Relaxed surfaces of RhPtSb2 (P-3m1)

Miller indices refer to the conventional cell with roughly a = 4.0 Å, c = 5.6 Å. A slab's termination, or an adsorbate's site, needn't be the most stable one. Unless it was free, the lattice is the bulk crystal's, which may come from another functional.

A (10-10) slab with H added as an adsorbate (HPt6Rh6Sb12), relaxed in RPBE with the first 14 atoms held:
25
Lattice="4.1361 5.621 0 -4.1361 5.621 0 0 0 23.8919" pbc="T T F"
Sb 0 4.164 6.081
Sb 0 9.785 6.081
Rh -2.068 5.528 7.265
Rh 2.068 5.528 7.265
Pt -2.068 8.378 7.282
Pt 2.068 8.378 7.282
Sb 0 1.304 8.239
Sb 0 6.925 8.239
Sb -2.068 4.268 9.562
Sb 2.068 4.268 9.562
Rh 0 0 10.696
Pt 0 2.81 10.696
Rh 0 5.621 10.696
Pt 0 8.431 10.696
Sb -2.068 6.957 11.843
Sb 2.068 6.992 11.854
Sb 0.028 4.292 13.124
Sb -0.029 9.914 13.124
Rh 2.068 5.714 14.142
Pt -2.068 8.43 14.132
Rh -2.069 5.653 14.233
Pt -2.07 2.862 14.255
H -2.073 4.23 15.34
Sb 0.009 1.395 15.364
Sb -0.008 7.012 15.364

A (10-10) slab with S added as an adsorbate (Pt6Rh6SSb12), relaxed in RPBE with the first 14 atoms held:
25
Lattice="4.1361 5.621 0 -4.1361 5.621 0 0 0 23.8919" pbc="T T F"
Sb 0 4.164 6.081
Sb 0 9.785 6.081
Rh -2.068 5.528 7.265
Rh 2.068 5.528 7.265
Pt -2.068 8.378 7.282
Pt 2.068 8.378 7.282
Sb 0 1.304 8.239
Sb 0 6.925 8.239
Sb -2.068 4.268 9.562
Sb 2.068 4.268 9.562
Rh 0 0 10.696
Pt 0 2.81 10.696
Rh 0 5.621 10.696
Pt 0 8.431 10.696
Sb -2.055 6.976 11.911
Sb 2.055 6.976 11.911
Sb 0 4.241 13.023
Sb 0 10.137 13.162
Pt -2.046 2.916 14.205
Pt 2.046 2.916 14.205
Rh -1.938 5.737 14.298
Rh 1.938 5.737 14.298
Sb 0 1.405 15.291
S 0 5.665 15.8
Sb 0 8.117 15.828

A (10-10) slab with S added as an adsorbate (Pt6Rh6SSb12), relaxed in RPBE with the first 14 atoms held:
25
Lattice="4.1361 5.621 0 -4.1361 5.621 0 0 0 23.8919" pbc="T T F"
Sb 0 4.164 6.081
Sb 0 9.785 6.081
Rh -2.068 5.528 7.265
Rh 2.068 5.528 7.265
Pt -2.068 8.378 7.282
Pt 2.068 8.378 7.282
Sb 0 1.304 8.239
Sb 0 6.925 8.239
Sb -2.068 4.268 9.562
Sb 2.068 4.268 9.562
Rh 0 0 10.696
Pt 0 2.81 10.696
Rh 0 5.621 10.696
Pt 0 8.431 10.696
Sb -2.068 6.964 11.878
Sb 2.068 6.977 11.9
Sb 0.047 4.292 13.117
Sb -0.048 9.912 13.117
Pt -2.07 2.823 14.17
Pt 2.067 2.816 14.214
Rh -2.069 5.655 14.218
Rh 2.068 5.675 14.231
Sb 0.007 1.392 15.449
Sb -0.01 7.006 15.45
S -2.059 4.247 16.102

A (10-10) slab with S added as an adsorbate (Pt6Rh6SSb12), relaxed in RPBE with the first 14 atoms held:
25
Lattice="4.1361 5.621 0 -4.1361 5.621 0 0 0 23.8919" pbc="T T F"
Sb 0 4.164 6.081
Sb 0 9.785 6.081
Rh -2.068 5.528 7.265
Rh 2.068 5.528 7.265
Pt -2.068 8.378 7.282
Pt 2.068 8.378 7.282
Sb 0 1.304 8.239
Sb 0 6.925 8.239
Sb -2.068 4.268 9.562
Sb 2.068 4.268 9.562
Rh 0 0 10.696
Pt 0 2.81 10.696
Rh 0 5.621 10.696
Pt 0 8.431 10.696
Sb -2.066 6.967 11.819
Sb 2.066 6.967 11.819
Sb 0 4.357 13.13
Sb -0.001 9.904 13.106
Pt -2.084 2.876 14.107
Pt 2.083 2.876 14.107
Rh -2.074 5.718 14.136
Rh 2.073 5.718 14.136
Sb 0.001 1.465 15.281
Sb 0 7.09 15.297
S 0.003 1.629 17.549
